Relaxed surfaces of HfPtGe (Pnma)

Miller indices refer to the conventional cell with roughly a = 6.6 Å, b = 3.9 Å, c = 7.6 Å. A slab's termination, or an adsorbate's site, needn't be the most stable one. Unless it was free, the lattice is the bulk crystal's, which may come from another functional.

A (210) slab (20 Ge, 20 Hf and 20 Pt atoms), relaxed in PBEsol:
60
Lattice="7.6366 0 0 0 10.2752 0 0 0 26.377" pbc="T T F"
Ge 0.932 0.365 7.4
Ge 2.886 5.503 7.4
Hf 2.343 2.872 7.833
Hf 1.476 8.01 7.833
Ge 4.818 1.917 8.154
Pt 0.502 5.077 8.208
Ge 6.637 7.055 8.154
Pt 3.316 10.215 8.208
Pt 7.214 2.279 8.397
Pt 4.241 7.416 8.397
Hf 5.263 4.601 8.62
Hf 6.192 9.739 8.62
Ge 0.936 3.388 10.14
Ge 2.882 8.526 10.14
Hf 1.436 0.651 10.202
Hf 2.382 5.789 10.202
Pt 3.399 2.781 10.408
Pt 0.419 7.919 10.408
Pt 4.367 0.182 10.846
Pt 7.088 5.319 10.846
Hf 6.195 2.343 11.056
Hf 5.26 7.481 11.056
Ge 4.702 4.762 11.274
Ge 6.753 9.9 11.274
Ge 2.899 1.253 12.593
Ge 0.919 6.39 12.593
Hf 1.418 3.679 12.738
Hf 2.401 8.817 12.738
Pt 0.488 0.757 13.044
Pt 3.331 5.895 13.044
Pt 4.306 3.199 13.333
Pt 7.149 8.336 13.333
Hf 5.236 0.277 13.639
Hf 6.219 5.414 13.639
Ge 6.718 2.703 13.784
Ge 4.737 7.841 13.784
Ge 2.935 4.331 15.103
Ge 0.883 9.469 15.103
Hf 2.376 1.612 15.321
Hf 1.442 6.75 15.321
Pt 0.548 3.774 15.531
Pt 3.27 8.912 15.531
Pt 7.217 1.175 15.969
Pt 4.237 6.312 15.969
Ge 4.755 0.568 16.237
Hf 5.254 3.304 16.175
Ge 6.7 5.705 16.237
Hf 6.2 8.442 16.175
Hf 2.374 4.492 17.757
Hf 1.445 9.63 17.757
Pt 3.395 1.677 17.98
Pt 0.423 6.815 17.98
Ge 0.999 2.038 18.223
Pt 7.134 4.016 18.168
Ge 2.819 7.176 18.223
Pt 4.321 9.154 18.168
Hf 6.161 1.083 18.544
Hf 5.294 6.221 18.544
Ge 4.75 3.591 18.977
Ge 6.704 8.728 18.977

A (112) slab (20 Ge, 20 Hf and 20 Pt atoms), relaxed in PBEsol:
60
Lattice="7.6722 0 0 -3.6127 10.2043 0 0 0 26.4792" pbc="T T F"
Ge 2.435 2.062 7.446
Ge -0.784 4.782 7.394
Pt 0.708 6.748 7.807
Hf 4.379 3.922 7.986
Pt 4.762 1.11 8.245
Hf 2.932 9.114 8.185
Pt -2.181 10.102 8.213
Ge 0.122 9.063 8.321
Hf -0.37 2.218 8.508
Ge 3.151 6.347 8.452
Pt 1.602 4.211 8.626
Hf -1.949 7.117 8.596
Pt -1.105 4.642 10.003
Ge 5.008 2.64 10.192
Ge 0.119 0.03 10.281
Hf 2.381 1.798 10.331
Hf 0.912 6.862 10.431
Pt 3.648 7.746 10.628
Pt -1.15 9.034 10.665
Hf 1.512 10.059 10.889
Hf 3.691 4.943 10.994
Ge 1.131 4.123 11.168
Pt -0.446 2.167 11.413
Ge -1.708 6.673 11.364
Ge 2.911 0.39 12.606
Pt 4.529 2.345 12.594
Ge 2.128 8.017 12.65
Hf -1.119 4.565 12.995
Hf -3.298 9.747 12.966
Pt 1.72 5.578 13.169
Pt 4.37 6.871 13.31
Hf 1.715 2.702 13.513
Hf -0.464 7.884 13.484
Ge 3.961 4.432 13.83
Ge 6.791 1.855 13.873
Pt 1.56 10.104 13.885
Pt 2.475 0.077 15.066
Ge 0.125 5.776 15.116
Ge -2.714 8.326 15.311
Hf 2.398 7.506 15.485
Hf 4.577 2.391 15.59
Pt -0.432 3.415 15.814
Pt 2.442 4.703 15.851
Hf 5.177 5.587 16.049
Hf 7.32 0.447 16.148
Ge 1.911 2.215 16.199
Ge 1.082 9.809 16.287
Pt -0.478 7.807 16.476
Hf 0.367 5.332 17.883
Pt 4.487 8.238 17.853
Hf 2.4 0.027 17.971
Ge 2.939 6.102 18.027
Pt 4.94 1.134 18.234
Ge 5.967 3.386 18.158
Pt 0.598 2.347 18.266
Hf 3.157 3.335 18.294
Hf 1.711 8.527 18.493
Pt 5.382 5.701 18.672
Ge 7.267 0.182 19.033
Ge -0.799 7.667 19.085

A (101) slab (12 Ge, 12 Hf and 12 Pt atoms), relaxed in PBEsol:
36
Lattice="3.9462 0 0 0 10.08 0 0 0 28.671" pbc="T T F"
Ge 0.987 7.556 7.331
Hf 2.96 9.576 7.856
Hf 0.987 4.803 8.1
Ge 0.987 1.34 8.247
Pt 2.96 2.817 8.428
Pt 2.96 6.934 8.899
Pt 0.987 8.965 9.718
Ge 2.96 4.717 10.06
Pt 0.987 3.166 10.471
Hf 2.96 0.981 10.696
Hf 0.987 6.272 11.092
Ge 2.96 8.326 11.177
Ge 0.987 1.756 12.488
Hf 2.96 3.847 12.645
Hf 0.987 9.151 12.88
Pt 2.96 6.949 13.284
Ge 0.987 5.424 13.714
Pt 2.96 1.155 13.918
Pt 0.987 3.139 14.753
Ge 2.96 8.951 14.957
Pt 0.987 7.425 15.387
Hf 2.96 5.223 15.791
Hf 0.987 0.448 16.026
Ge 2.96 2.538 16.182
Ge 0.987 6.048 17.494
Hf 2.96 8.103 17.579
Hf 0.987 3.313 17.975
Pt 2.96 1.128 18.2
Ge 0.987 9.657 18.611
Pt 2.96 5.41 18.953
Pt 0.987 7.44 19.772
Pt 0.987 1.478 20.242
Ge 2.96 2.954 20.424
Hf 2.96 9.571 20.571
Hf 0.987 4.798 20.815
Ge 2.96 6.818 21.34

A (013) slab (20 Ge, 20 Hf and 20 Pt atoms), relaxed in PBEsol:
60
Lattice="6.5795 0 0 0 14.088 0 0 0 24.4178" pbc="T T F"
Ge 1.545 1.477 7.4
Ge 1.745 8.521 7.4
Ge 5.049 4.199 7.84
Hf 3.129 6.114 7.768
Ge 4.821 11.243 7.84
Hf 0.161 13.158 7.768
Pt 1.042 3.924 7.99
Pt 2.248 10.968 7.99
Pt 5.64 1.709 8.121
Pt 4.23 8.753 8.121
Hf 6.357 6.712 8.397
Hf 3.512 13.756 8.397
Hf 3.13 2.834 9.44
Hf 0.16 9.878 9.44
Pt 1.043 0.704 9.913
Ge 1.64 5.336 9.926
Pt 2.247 7.748 9.913
Ge 1.65 12.38 9.926
Pt 4.271 5.433 10.168
Pt 5.599 12.477 10.168
Ge 4.984 0.874 10.33
Ge 4.885 7.918 10.33
Hf 6.343 3.405 10.492
Hf 3.526 10.449 10.492
Hf 0.147 6.565 11.82
Hf 3.143 13.609 11.82
Ge 1.695 1.995 11.906
Ge 1.595 9.039 11.906
Pt 2.319 4.399 12.117
Pt 0.971 11.443 12.117
Pt 4.261 2.233 12.301
Pt 5.608 9.277 12.301
Ge 4.884 4.637 12.512
Ge 4.985 11.681 12.512
Hf 6.432 0.067 12.598
Hf 3.437 7.111 12.598
Hf 0.236 3.227 13.926
Hf 3.054 10.271 13.926
Ge 1.595 5.758 14.088
Ge 1.694 12.802 14.088
Pt 2.309 1.199 14.249
Pt 0.981 8.243 14.249
Ge 4.94 1.296 14.492
Pt 5.537 5.929 14.504
Ge 4.929 8.34 14.492
Pt 4.332 12.973 14.504
Hf 3.449 3.799 14.978
Hf 6.42 10.843 14.978
Hf 3.067 6.964 16.021
Hf 0.222 14.008 16.021
Pt 0.94 4.923 16.297
Pt 2.35 11.967 16.297
Pt 5.538 2.708 16.428
Pt 4.331 9.752 16.428
Hf 3.451 0.518 16.65
Ge 1.531 2.433 16.578
Hf 6.419 7.562 16.65
Ge 1.759 9.477 16.578
Ge 5.035 5.156 17.017
Ge 4.834 12.2 17.017
